Relaxed crystal structures

BiNbSe2Br5 (F222), relaxed in r2SCAN+D4:
{"group": "F222", "cell": {"a": 8.151, "b": 11.456, "c": 24.871}, "sites": [["Nb", "8g", 0, 0, 0.0592], ["Bi", "8h", 0.25, 0.25, 0.1659], ["Se", "16k", 0.2278, 0.0991, 0.0003], ["Br", "16k", 0.2346, 0.0046, 0.1409], ["Br", "16k", 0.9833, 0.2325, 0.092], ["Br", "8j", 0.0054, 0.25, 0.25]]}

BiNbSe2Br5 (F222), relaxed in r2SCAN+D4:
{"group": "F222", "cell": {"a": 16.759, "b": 17.047, "c": 10.383}, "sites": [["Nb", "8e", 0.087, 0, 0], ["Bi", "8i", 0.25, 0.1225, 0.25], ["Se", "16k", 0.0005, 0.1091, 0.1095], ["Br", "16k", 0.2099, 0.1081, 0.9839], ["Br", "16k", 0.1326, 1.0017, 0.2638], ["Br", "8j", 0.1337, 0.25, 0.25]]}

LaNbSe2Br5 (F222), relaxed in r2SCAN+D4:
{"group": "F222", "cell": {"a": 8.264, "b": 11.572, "c": 25.813}, "sites": [["Nb", "8g", 0, 0, 0.0569], ["La", "8h", 0.25, 0.25, 0.1636], ["Se", "16k", 0.2243, 0.0981, 0], ["Br", "16k", 0.2328, 0.0036, 0.1353], ["Br", "16k", 0.9842, 0.232, 0.0888], ["Br", "8j", 0.0145, 0.25, 0.25]]}
